Relaxed structures from a DFT study of InCl3 adsorbed on fluorinated α-Al2O3(0001), with 15.3 bridging F per nm²

They can include metastable forms and reference structures, such as a clean host or a free molecule. Learned potentials proposed many of the starting structures, and made any amorphous part.

A slab (Al42Cl3F42InO42), relaxed in r2SCAN+rVV10 with the first 28 atoms held:
130
Lattice="12.5758 0 0 -6.2879 10.891 0 0 0 27" pbc="T T F"
F 10.91 0.639 5
F 1.387 1.123 5.001
F 3.873 1.349 5.001
F 6.419 2.195 5.001
F 9.472 2.679 5
F -0.618 2.905 5
F 1.928 3.751 5
F 4.981 4.235 5
F 7.466 4.461 5
F -2.563 5.307 5
F 0.489 5.791 5
F 2.975 6.017 5
F 5.521 6.863 5
F -4.002 7.347 5
F -1.516 7.573 5
F 1.03 8.419 5.001
F 4.082 8.903 5
F 6.568 9.129 5
F -3.462 9.975 5
F -0.409 10.459 5
F 2.077 10.684 5
Al 5.391 1.038 5.824
Al 0.899 2.593 5.824
Al 8.984 4.149 5.824
Al 4.492 5.705 5.824
Al 0.001 7.261 5.824
Al -4.49 8.817 5.824
Al 3.594 10.373 5.824
Al 2.696 0.518 6.153
Al 10.78 2.074 6.153
Al 6.29 3.631 6.152
Al 1.797 5.186 6.152
Al -2.694 6.742 6.152
Al 5.391 8.299 6.152
Al 0.899 9.855 6.152
O 4.28 0.076 7.065
O 6.778 0.556 7.066
O 9.604 0.924 7.065
O -0.211 1.633 7.065
O 2.287 2.114 7.069
O 5.115 2.481 7.066
O 7.873 3.188 7.065
O 10.372 3.667 7.065
O 0.624 4.036 7.069
O 3.382 4.743 7.066
O 5.879 5.222 7.068
O 8.707 5.591 7.065
O -1.11 6.3 7.065
O 1.389 6.779 7.065
O 4.215 7.146 7.065
O 6.975 7.854 7.065
O -3.103 8.335 7.065
O -0.277 8.703 7.066
O 2.482 9.412 7.064
O 4.981 9.892 7.064
O -4.768 10.259 7.064
Al 0.001 0 7.881
Al 8.086 1.556 7.883
Al 3.597 3.111 7.879
Al -0.9 4.668 7.882
Al 7.188 6.223 7.884
Al 2.696 7.781 7.876
Al -1.798 9.335 7.883
Al 5.393 1.035 8.425
Al 0.899 2.593 8.427
Al 8.983 4.149 8.427
Al 4.496 5.704 8.424
Al -0.003 7.265 8.423
Al -4.492 8.814 8.425
Al 3.594 10.374 8.425
O 8.361 0.112 9.241
O 11.188 0.483 9.24
O 1.111 0.959 9.237
O 3.87 1.667 9.237
O 6.697 2.038 9.24
O 9.197 2.516 9.241
O -0.62 3.226 9.242
O 7.463 4.779 9.241
O -2.285 5.149 9.242
O 0.211 5.632 9.239
O 2.973 6.329 9.242
O 5.8 6.705 9.239
O 8.298 7.183 9.241
O -1.521 7.892 9.241
O 1.307 8.259 9.241
O 3.806 8.739 9.234
O 6.564 9.447 9.238
O -3.184 9.815 9.238
O -0.684 10.295 9.241
O 2.211 3.601 9.252
O 4.699 4.075 9.251
Al 1.787 5.192 10.138
Al 2.691 0.511 10.158
Al 10.781 2.074 10.164
Al 6.293 3.629 10.163
Al -2.695 6.742 10.165
Al 5.392 8.297 10.161
Al 0.897 9.854 10.165
Al 8.086 1.555 10.479
Al 3.598 3.093 10.475
Al -0.9 4.667 10.481
Al 7.186 6.223 10.482
Al 2.697 7.786 10.468
Al -1.796 9.335 10.48
Al 6.286 10.889 10.478
F 7.055 0.401 11.309
F 9.602 1.24 11.309
F -0.483 1.469 11.307
F 2.543 1.953 11.286
F 5.112 2.791 11.306
F 7.601 3.025 11.308
F -1.925 3.511 11.312
F 0.63 4.348 11.294
F 6.152 5.064 11.305
F 8.702 5.907 11.309
F -1.38 6.138 11.309
F 1.687 6.612 11.307
F 4.209 7.46 11.293
F 6.701 7.694 11.307
F -2.827 8.18 11.309
F -0.28 9.019 11.309
F 2.21 9.247 11.308
F 5.253 9.734 11.305
F -4.774 10.569 11.305
F -2.284 10.807 11.305
F 3.108 4.561 11.374
In 3.073 4.867 14.045
Cl 3.481 2.604 14.23
Cl 4.859 6.318 14.172
Cl 0.927 5.665 14.315

A slab (Al42Cl3F42InO42), relaxed in r2SCAN+rVV10 with the first 28 atoms held:
130
Lattice="12.5758 0 0 -6.2879 10.891 0 0 0 27" pbc="T T F"
F 10.91 0.639 5
F 1.387 1.123 5.001
F 3.873 1.349 5.001
F 6.419 2.195 5.001
F 9.472 2.679 5
F -0.618 2.905 5
F 1.928 3.751 5
F 4.981 4.235 5
F 7.466 4.461 5
F -2.563 5.307 5
F 0.489 5.791 5
F 2.975 6.017 5
F 5.521 6.863 5
F -4.002 7.347 5
F -1.516 7.573 5
F 1.03 8.419 5.001
F 4.082 8.903 5
F 6.568 9.129 5
F -3.462 9.975 5
F -0.409 10.459 5
F 2.077 10.684 5
Al 5.391 1.038 5.824
Al 0.899 2.593 5.824
Al 8.984 4.149 5.824
Al 4.492 5.705 5.824
Al 0.001 7.261 5.824
Al -4.49 8.817 5.824
Al 3.594 10.373 5.824
Al 2.696 0.519 6.152
Al 10.78 2.075 6.152
Al 6.289 3.631 6.153
Al 1.797 5.187 6.152
Al -2.694 6.742 6.152
Al 5.39 8.298 6.152
Al 0.9 9.854 6.153
O 4.28 0.076 7.067
O 6.779 0.556 7.066
O 9.605 0.924 7.066
O -0.212 1.632 7.066
O 2.287 2.112 7.067
O 5.114 2.48 7.066
O 7.873 3.188 7.065
O 10.372 3.668 7.065
O 0.622 4.036 7.066
O 3.38 4.744 7.066
O 5.879 5.224 7.066
O 8.706 5.591 7.064
O -1.11 6.3 7.066
O 1.389 6.78 7.066
O 4.215 7.147 7.066
O 6.974 7.856 7.066
O -3.103 8.335 7.065
O -0.275 8.704 7.066
O 2.484 9.411 7.066
O 4.982 9.89 7.066
O -4.768 10.259 7.067
Al 12.574 0 7.881
Al 8.087 1.556 7.883
Al 3.595 3.114 7.881
Al -0.898 4.669 7.882
Al 7.187 6.222 7.882
Al 2.696 7.779 7.883
Al -1.794 9.333 7.881
Al 5.396 1.037 8.423
Al 0.897 2.598 8.423
Al 8.984 4.149 8.425
Al 4.492 5.706 8.427
Al 0.002 7.261 8.427
Al -4.493 8.812 8.423
Al 3.593 10.371 8.427
O 8.362 0.112 9.242
O 11.19 0.481 9.241
O 1.111 0.961 9.237
O 3.871 1.67 9.237
O 6.7 2.038 9.239
O 9.198 2.517 9.239
O -0.622 3.227 9.239
O 2.206 3.59 9.247
O 4.704 4.072 9.241
O 7.463 4.78 9.239
O -2.285 5.151 9.239
O 0.215 5.629 9.242
O 2.971 6.335 9.243
O 5.799 6.706 9.242
O 8.297 7.183 9.238
O -1.519 7.893 9.241
O 1.307 8.263 9.243
O 3.808 8.74 9.243
O 6.569 9.45 9.247
O -3.183 9.817 9.237
O -0.688 10.299 9.248
Al 2.696 0.519 10.113
Al 10.78 2.078 10.161
Al 6.292 3.629 10.16
Al 1.797 5.186 10.167
Al -2.696 6.74 10.16
Al 5.391 8.297 10.167
Al 0.9 9.854 10.167
Al 12.572 0.001 10.482
Al 8.088 1.556 10.479
Al 3.597 3.115 10.482
Al -0.898 4.67 10.479
Al 7.186 6.222 10.479
Al 2.696 7.779 10.48
Al -1.794 9.331 10.482
F 7.055 0.403 11.311
F 9.605 1.241 11.307
F -0.476 1.481 11.295
F 2.56 1.94 11.309
F 5.115 2.784 11.295
F 7.603 3.026 11.307
F -1.93 3.515 11.307
F 0.616 4.352 11.311
F 3.107 4.579 11.313
F 6.155 5.065 11.307
F 8.702 5.906 11.307
F -1.385 6.141 11.307
F 1.666 6.624 11.311
F 4.211 7.465 11.311
F 6.703 7.692 11.311
F -2.84 8.182 11.295
F -0.282 9.023 11.314
F 2.21 9.249 11.311
F 5.262 9.736 11.313
F -4.755 10.582 11.309
F -2.294 10.817 11.31
In 2.696 0.511 14.073
Cl 0.398 0.483 14.257
Cl 3.824 2.515 14.257
Cl -2.419 9.425 14.256
